Relaxed structures: amorphous In44Zn34Sn22 oxide

A learned potential made each cell by melting and quenching, and DFT then relaxed it at 0 K.

A cell of the glass, with its volume free (In18O59Sn9Zn14), relaxed in r2SCAN+rVV10:
100
Lattice="10.8144 0 0 0 10.8144 0 0 0 10.8144" pbc="T T T"
O 0.827 9.279 0.207
Zn 9.636 9.173 0.445
O 7.609 6.155 0.515
O 6.276 0.727 0.558
O 1.138 1.262 0.644
O 2.702 7.395 0.641
O 9.308 0.358 0.909
Zn 6.556 4.383 0.917
O 3.459 10.207 0.882
O 8.342 3.489 1.084
O 3.608 2.582 1.198
In 1.428 5.743 1.366
O 5.134 5.928 1.599
O 6.165 9.11 1.64
Zn 7.531 10.579 1.722
Zn 5.089 1.613 1.758
O 10.201 5.407 1.806
In 2.133 8.98 2.025
O 8.912 8.254 2.073
In 1.827 2.385 2.235
In 6.917 7.244 2.196
O 6.016 3.304 2.553
O 10.616 2.62 2.717
Zn 9.869 0.858 2.814
O 1.03 7.315 2.83
Sn 9.127 4 2.902
O 2.345 4.458 2.887
In 4.493 4.624 3.179
Sn 9.889 6.954 3.269
O 8.023 5.859 3.429
O 7.947 0.47 3.477
O 2.089 0.7 3.511
O 3.613 8.737 3.463
Zn 5.359 9.599 3.462
O 5.108 0.727 3.558
O 10.387 10.009 3.6
In 6.657 2.092 4.261
O 6.813 8.437 4.269
O 10.369 5.12 4.382
O 4.955 6.308 4.421
O 8.461 3.086 4.534
Zn 1.354 4.56 4.576
In 8.583 9.594 4.647
In 3.535 1.503 4.746
Zn 1.04 10.293 4.71
O 4.622 3.379 4.954
Sn 3.393 7.495 4.999
O 9.473 7.658 5.143
O 1.659 8.465 5.488
O 2.108 3.049 5.565
In 6.744 6.69 5.554
O 2.491 5.79 5.695
O 6.591 1.184 6.141
In 9.369 4.404 6.153
O 7.357 4.822 6.329
O 0.887 0.007 6.525
In 0.267 7.279 6.457
O 4.187 8.582 6.453
O 3.414 0.726 6.634
Sn 3.575 4.27 6.6
O 8.813 10.211 6.667
O 10.099 2.611 6.88
Zn 2.615 9.741 7.019
In 8.422 1.481 7.08
In 1.271 1.951 7.182
O 10.786 5.45 7.259
O 5.005 5.615 7.26
O 6.857 7.683 7.447
In 5.144 1.052 7.695
O 4.775 3.118 7.795
Zn 4.69 7.504 7.935
Zn 10.437 10.199 7.939
Zn 7.592 9.431 7.956
Sn 6.437 4.337 8.122
O 2.278 3.624 8.191
O 0.261 8.388 8.204
O 7.201 2.525 8.542
O 6.156 10.445 8.829
Zn 0.917 4.827 8.884
O 8.104 5.237 8.886
O 3.012 6.649 8.857
O 9.046 0.717 9.029
O 0.81 0.821 8.986
O 2.781 9.399 8.996
O 3.817 1.149 9.492
In 7.44 7.133 9.474
Sn 1.551 7.839 9.655
O 8.447 8.873 9.749
Zn 7.303 1.1 9.857
In 3.643 3.156 9.919
O 5.364 7.692 9.888
O 10.599 3.497 9.999
O 5.396 4.549 10.02
Sn 2.26 0.099 10.236
O 0.357 6.238 10.226
Sn 10.265 1.594 10.387
Sn 4.15 6.196 10.611
In 5.224 9.742 10.636
In 9.303 5 10.656
O 2.694 4.783 10.808

A cell of the glass, with its volume free (In18O59Sn9Zn14), relaxed in r2SCAN+rVV10:
100
Lattice="10.7821 0 0 0 10.7821 0 0 0 10.7821" pbc="T T T"
In 1.857 6.288 0.005
O 10.447 1.712 0.073
O 5.519 6.383 0.143
In 3.532 1.568 0.334
In 4.57 4.552 0.442
O 5.733 9.202 0.425
Zn 6.454 0.339 0.49
Zn 8.676 2.598 0.457
In 7.496 5.787 0.537
O 8.252 7.753 0.608
O 10.565 9.382 0.71
Zn 1.87 9.608 0.687
O 8.954 4.417 0.857
O 0.19 6.616 1.157
Zn 4.468 7.529 1.462
O 2.332 0.487 1.654
O 7.652 1.485 1.682
O 5.059 0.728 1.81
Zn 0.724 1.716 1.753
O 1.061 3.625 1.761
O 3.049 5.977 1.82
Zn 6.883 8.571 1.797
O 6.24 4.391 1.914
O 3.812 3.166 1.958
Sn 9.779 8.055 2.011
In 10.249 4.862 2.353
O 3.29 8.808 2.508
In 5.927 2.499 2.801
O 8.286 9.319 2.882
O 5.936 7.359 2.958
Sn 2.457 4.272 3.054
O 8.954 6.508 3.086
Sn 3.882 10.599 3.172
In 8.663 0.508 3.35
O 10.582 1.238 3.376
Zn 5.659 5.533 3.406
O 0.412 8.452 3.398
In 2.179 7.233 3.451
O 0.966 5.575 3.767
O 3.743 5.379 4.244
O 4.557 1.601 4.3
O 9.498 3.985 4.335
O 7.256 1.684 4.389
O 2.466 0.141 4.541
O 1.812 3.032 4.538
Zn 6.755 8.153 4.55
O 5.297 9.702 4.627
In 0.794 9.85 4.837
O 6 4.266 4.878
In 9.586 6.137 5.015
In 10.651 2.353 5.202
O 9.665 10.531 5.247
O 2.46 8.135 5.311
Sn 2.973 1.847 5.599
In 7.77 3.499 5.585
In 5.99 0.601 5.73
O 8.238 7.922 5.828
O 5.494 7.023 5.875
Zn 4.271 8.554 5.94
Sn 4.553 5.142 6.134
O 0.077 6.459 6.542
O 8.387 5.284 6.615
O 1.286 1.393 6.718
O 9.128 2.347 6.663
O 3.66 3.352 6.844
O 4.052 0.616 6.858
O 0.625 9.216 6.927
Sn 9.249 9.441 6.864
O 7.458 10.459 6.983
O 2.949 5.874 7.143
Sn 1.725 7.437 7.111
O 6.406 2.155 7.253
In 7.011 6.769 7.418
O 5.701 5.061 7.804
O 3.354 8.704 7.791
In 2.382 10.657 8.047
Sn 8.066 1.248 8.125
Zn 2.346 4.334 8.218
O 0.432 4.014 8.325
In 9.921 5.617 8.267
O 9.872 0.355 8.363
In 4.589 2.092 8.37
O 9.158 8.329 8.53
O 6.185 8.31 8.559
Zn 7.037 4.111 8.688
In 0.382 2.043 8.841
O 0.866 6.938 8.992
O 2.502 1.953 9.208
O 8.043 5.796 9.199
O 8.173 2.801 9.355
Zn 0.052 8.643 9.505
Sn 4.565 8.829 9.546
O 4.267 0.05 9.552
O 1.275 10.136 9.644
Zn 7.654 8.769 9.765
O 7.757 0.009 9.892
O 2.916 4.745 10.001
O 5.179 2.706 10.256
Zn 9.704 10.766 10.438
O 3.082 8.107 10.703

A cell of the glass, with its volume free (In18O59Sn9Zn14), relaxed in r2SCAN+rVV10:
100
Lattice="10.9353 0 0 0 10.9353 0 0 0 10.9353" pbc="T T T"
Zn 10.602 3.698 0.373
O 6.217 0.601 0.875
O 6.112 3.892 0.867
O 7.966 6.611 1.133
O 9.79 0.091 1.208
O 0.961 2.568 1.346
O 3.01 5.208 1.271
O 3.484 1.529 1.543
O 5.291 7.095 1.455
O 7.187 9.156 1.511
Zn 5.292 9.793 1.547
In 7.971 4.496 1.764
In 3.047 7.354 1.8
Zn 4.999 5.205 1.932
In 10.049 7.044 1.855
In 7.939 0.167 2.018
In 5.562 2.215 2.007
O 10.069 4.92 2.033
Zn 0.003 1.192 2.308
In 2.551 3.445 2.346
O 3.666 9.345 2.403
O 1.011 7.768 2.478
O 7.817 2.445 2.654
Sn 7.023 7.479 2.729
O 1.244 10.842 2.959
Sn 3.21 0.247 3.138
O 4.528 3.676 3.189
O 6.766 5.537 3.336
O 8.897 7.783 3.492
O 5.173 0.78 3.768
Zn 10.397 4.5 3.839
O 3.464 6.443 3.768
O 1.433 4.158 4.029
O 5.925 8.583 3.952
O 8.036 0.198 4.078
O 10.417 1.93 4.103
In 1.023 9.149 4.093
O 2.703 1.953 4.245
Sn 8.391 2.12 4.706
Sn 1.863 5.907 4.928
In 4.148 8.133 4.932
O 3.002 10.123 4.899
In 4.622 2.656 5.044
O 8.946 4.053 5.017
O 10.796 6.162 4.959
In 6.433 10.291 5.029
Sn 1.048 2.161 5.308
O 6.629 2.978 5.357
In 6.88 5.057 5.356
O 2.041 7.855 5.436
In 9.339 7.787 5.595
O 10.654 9.381 5.643
O 5.347 6.66 6.147
O 7.786 9.14 6.226
O 8.034 6.355 6.396
O 5.03 9.559 6.412
O 0.699 3.612 6.543
Zn 9.867 5.14 6.536
O 8.604 1.268 6.587
O 1.473 0.753 6.679
O 4.542 4.125 6.733
O 4.19 1.569 6.754
Sn 3.343 10.689 6.859
O 2.259 5.84 6.952
Zn 1.167 7.563 7.295
Zn 0.363 10.238 7.261
In 6.622 7.927 7.524
Zn 8.42 10.427 7.544
Sn 4.132 5.946 7.605
O 10.374 6.887 7.631
O 2.158 9.188 7.848
Zn 8.598 2.49 8.025
O 9.464 4.145 8.149
Sn 4.099 2.915 8.34
In 0.629 3.402 8.571
O 4.577 7.651 8.575
O 10.023 10.048 8.592
O 4.041 10.841 8.779
O 7.13 9.601 8.879
O 7.433 6.74 9.139
O 2.425 2.431 9.213
O 3.863 4.82 9.222
O 5.684 2.333 9.289
In 9.476 6.035 9.43
In 6.016 0.236 9.647
O 7.998 1.387 9.552
Sn 3.359 9.097 9.597
O 10.913 2.012 9.958
O 0.567 4.964 9.98
In 9.733 0.383 10.123
Zn 7.142 3.208 10.212
Zn 2.393 5.501 10.373
O 2.454 7.56 10.63
O 5.074 9.301 10.638
O 1.849 10.245 10.575
O 8.735 4.193 10.717
In 6.662 7.837 10.676
Zn 1.876 1.306 10.771
O 10.225 7.59 10.797
Zn 0.711 8.759 10.781

A cell of the glass, with its volume free (In18O59Sn9Zn14), relaxed in r2SCAN+rVV10:
100
Lattice="10.8432 0 0 0 10.8432 0 0 0 10.8432" pbc="T T T"
Zn 7.781 1.135 0.006
O 2.275 7.917 0.186
O 4.413 6.176 0.312
Zn 5.559 4.644 0.537
O 7.067 9.368 0.745
O 3.637 0.873 0.776
Sn 2.878 9.808 0.761
O 2.142 4.156 0.864
O 8.606 6.919 0.888
O 0.322 2.122 1.11
In 6.028 7.522 1.167
Sn 10.762 0.142 1.436
O 9.348 4.229 1.355
In 2.646 6.258 1.4
In 3.231 2.57 1.723
O 7.981 1.224 1.903
O 5.1 3.332 1.893
O 9.69 9.312 1.871
O 0.659 5.955 1.967
O 4.236 8.955 1.963
Sn 0.372 3.936 2.092
O 6.44 5.679 2.177
In 10.119 7.367 2.422
O 1.672 10.433 2.411
In 7.789 10.077 2.62
Zn 8.114 4.801 2.741
In 6.41 2.116 2.941
O 1.931 2.752 3.284
O 3.336 5.789 3.268
O 6.2 8.272 3.379
Zn 5.042 4.984 3.48
O 6.203 0.157 3.645
O 10.452 0.617 3.598
O 8.932 6.275 3.841
Sn 4.658 9.685 3.789
O 7.846 3.264 3.984
O 10.6 4.107 3.994
O 3.629 0.681 4.098
Sn 1.608 0.818 4.1
O 0.401 7.795 4.224
Zn 2.316 7.004 4.396
O 8.444 9.104 4.45
O 5.288 3.117 4.58
Sn 7.373 7.225 4.587
In 9.587 2.371 4.882
O 3.396 8.522 4.857
Zn 1.951 3.82 5.043
O 6.29 5.606 4.966
Zn 10.621 5.871 5.039
In 10.459 9.537 5.199
O 0.777 2.175 5.563
O 1.787 5.613 5.637
O 1.547 10.419 5.735
Sn 6.822 3.823 5.796
O 8.715 0.664 5.854
In 4.605 1.514 5.869
O 5.165 10.149 5.85
In 7.237 9.947 6.118
O 8.749 3.725 6.416
O 3.172 3.007 6.493
O 7.444 7.762 6.504
Sn 3.401 9.296 6.737
O 6.333 2.126 6.905
O 10.436 6.295 6.945
O 9.926 9.368 7.182
In 1.693 1.588 7.313
Zn 1.48 6.426 7.416
O 3.458 0.405 7.548
O 5.935 4.726 7.516
O 4.528 7.787 7.509
Zn 3.999 4.327 7.668
Zn 9.568 4.753 7.769
In 8.894 0.519 7.947
Zn 9.293 7.642 7.853
O 1.98 8.412 7.912
In 6.366 6.758 8.008
O 7.342 10.016 8.201
O 0.08 0.755 8.324
O 2.806 5.638 8.628
O 8.285 6.075 8.695
In 6.534 2.946 8.887
In 0.493 9.536 8.935
O 8.555 2.2 9.149
O 1.87 2.377 9.275
O 4.426 3.273 9.432
O 10.364 4.375 9.543
In 3.712 7.529 9.468
In 3.974 1.164 9.573
O 10.052 8.116 9.628
Zn 6.099 9.793 9.721
Zn 2.467 4.128 9.78
O 5.964 7.733 9.813
O 6.09 1.05 9.893
In 10.62 2.242 9.896
O 4.029 9.763 9.865
O 7.135 4.239 10.43
Sn 8.827 5.318 10.535
O 9.512 0.212 10.653
O 1.206 10.457 10.69
Zn 8.789 8.813 10.812

A cell of the glass, with its volume free (In18O59Sn9Zn14), relaxed in r2SCAN+rVV10:
100
Lattice="10.8985 0 0 0 10.8985 0 0 0 10.8985" pbc="T T T"
In 2.007 8.114 0.017
O 0.315 1.987 0.214
O 0.282 4.776 0.261
O 3.342 4.069 0.411
In 9.483 3.298 0.488
O 0.014 7.578 0.461
Zn 6.562 9.551 0.564
In 7.679 6.729 0.676
O 4.696 9.683 0.653
O 8.276 1.54 0.859
O 3.323 1.062 1.396
O 8.108 8.729 1.368
In 1.253 0.478 1.498
O 5.753 3.082 1.56
O 6.078 5.948 1.726
Sn 4.168 6.643 1.845
O 10.416 10.147 1.802
O 2.26 7.214 1.932
Zn 3.752 2.894 2.102
In 0.486 6.105 2.08
O 9.17 6.399 2.258
Sn 7.223 1.987 2.465
O 8.893 3.514 2.577
In 4.246 10.252 2.673
O 6.127 0.305 2.755
O 4.78 8.205 2.888
Zn 5.845 4.595 3.045
In 9.312 8.423 3.111
O 3.955 5.069 3.158
O 0.627 1.515 3.302
O 1.044 4.506 3.259
O 2.227 10.204 3.368
Zn 10.002 0.319 3.464
Zn 10.639 3.183 3.64
Zn 8.635 5.126 3.597
O 0.235 7.45 3.771
O 8.353 1.093 3.993
O 3.634 2.355 3.979
O 6.589 3.201 4.117
O 7.573 8.671 4.314
In 2.611 4.466 4.682
Sn 1.34 8.904 4.708
O 10.266 9.748 4.685
In 6.793 10.531 4.677
In 2.144 1.056 4.772
Zn 4.67 7.978 4.797
O 4.757 10.015 4.973
O 8.769 6.187 5.152
O 2.86 7.726 5.34
O 9.834 3.446 5.411
O 5.786 6.485 5.432
Zn 10.599 6.506 5.496
In 5.069 2.407 5.554
In 8.052 2.565 5.633
O 1.78 2.846 5.862
Sn 7.475 7.507 5.946
O 1.242 5.444 6.057
O 1.5 10.466 6.098
O 6.642 1.116 6.151
O 4.156 4.166 6.255
O 0.488 8.007 6.534
O 3.809 1.166 6.735
O 6.968 3.897 6.836
In 0.197 3.861 7.038
O 8.74 8.756 7.04
Zn 4.608 10.197 6.975
In 10.56 9.84 7.063
Sn 5.5 5.362 7.17
In 2.174 6.959 7.186
O 6.153 8.847 7.154
Sn 2.494 2.267 7.745
O 7.223 6.464 7.768
O 0.5 1.909 7.853
O 4.037 6.511 8.035
O 9.944 5.15 8.182
O 2.058 4.068 8.621
In 7.942 4.452 8.642
Sn 7.529 8.512 8.653
O 3.956 9.696 8.753
O 5.748 4.52 9.11
O 10.433 10.314 9.081
O 1.439 6.832 9.199
O 8.776 2.54 9.311
Zn 4.683 7.972 9.293
Zn 10.466 1.306 9.389
O 3.012 1.806 9.613
Zn 3.124 5.426 9.615
O 9.059 7.649 9.684
Sn 10.463 6.187 9.833
Zn 7.506 1.164 9.939
O 7.759 10.136 9.89
O 5.577 1.209 10.032
O 6.396 7.808 10.173
Sn 3.824 0.101 10.33
In 5.014 3.139 10.438
Zn 1.674 3.309 10.585
O 8.579 5.108 10.573
O 3.788 6.916 10.736
O 1.98 10.137 10.822
In 9.672 9.411 10.858

A cell of the glass, with its volume free (In18O59Sn9Zn14), relaxed in r2SCAN+rVV10:
100
Lattice="10.7598 0 0 0 10.7598 0 0 0 10.7598" pbc="T T T"
Zn 0.282 2.192 0.024
In 8.574 0.465 0.25
O 0.993 3.907 0.619
O 3.416 5.496 0.598
In 10.105 7.606 0.612
O 1.864 1.223 0.716
O 6.176 5.528 0.814
O 4.277 2.911 0.907
Sn 4.744 6.993 1.01
Sn 2.348 10.013 1.014
O 4.447 10.664 1.023
O 8.76 9.126 1.259
O 6.001 8.531 1.469
O 10.099 1.101 1.601
O 3.251 8.229 1.689
O 7.352 1.08 1.835
O 0.695 9.022 1.76
O 8.311 4.113 1.897
In 5.393 1.623 2.052
Zn 0.215 4.736 2.156
O 10.431 6.564 2.447
In 3.63 4.363 2.505
In 1.306 1.697 2.745
Zn 10.123 10.079 2.729
In 8.813 2.335 2.795
Sn 7.525 8.531 2.764
In 6.762 5.151 2.969
In 1.632 7.432 3.044
O 2.554 10.693 2.977
O 4.821 6.207 3.138
In 4.382 9.637 3.108
O 1.893 5.346 3.184
O 5.539 3.415 3.251
O 10.669 3.245 3.446
O 7.959 6.775 3.487
O 2.737 2.843 3.679
O 8.656 9.633 3.993
O 0.267 0.462 4.1
O 5.193 0.751 4.073
O 5.992 8.79 4.151
Zn 9.621 6.252 4.286
O 3.058 8.494 4.357
O 8.001 1.546 4.607
Zn 6.511 2.779 4.842
O 0.465 8.115 4.873
O 7.47 4.584 4.963
Zn 3.79 1.934 5.059
In 1.345 4.126 5.051
In 4.475 7.168 5.192
In 1.692 9.969 5.192
In 6.816 10.466 5.195
In 9.804 1.218 5.628
O 2.704 6.022 5.636
O 10.678 5.625 5.76
Zn 9.613 8.794 5.811
O 2.927 0.564 6.16
O 2.913 3.32 6.302
O 0.161 2.776 6.371
O 10.709 10.327 6.526
O 5.795 3.083 6.608
Sn 1.283 7.066 6.581
O 7.964 9.29 6.553
O 4.835 8.588 6.736
Sn 6.873 4.768 6.868
O 5.162 5.865 6.897
O 6.104 0.305 7.114
Zn 3.496 4.858 7.299
O 2.048 8.834 7.299
Zn 4.162 10.303 7.293
O 8.68 1.375 7.482
O 7.625 6.541 7.542
Zn 2.346 1.995 7.589
O 10.367 7.651 7.634
O 8.598 4.22 7.774
Sn 9.99 2.802 8.189
O 2.343 6.217 8.245
In 5.875 7.563 8.174
Sn 7.816 10.373 8.211
Sn 9.462 6.022 8.267
In 5.811 2 8.392
In 0.607 10.122 8.468
O 3.917 1.121 8.694
O 0.17 4.615 8.694
O 0.803 1.579 8.817
O 3.117 3.796 9.205
O 6.311 3.922 9.232
Zn 2.657 7.931 9.198
O 6.888 8.944 9.294
O 9.49 10.143 9.43
O 6.86 0.725 9.762
O 4.532 7.697 9.855
O 2.08 9.659 9.859
Sn 1.739 5.138 9.956
O 9.186 2.625 10.118
O 8.947 6.165 10.207
Zn 3.2 1.987 10.283
Zn 4.773 4.335 10.357
O 1.066 6.975 10.429
In 7.889 4.369 10.628
Zn 5.719 9.784 10.572
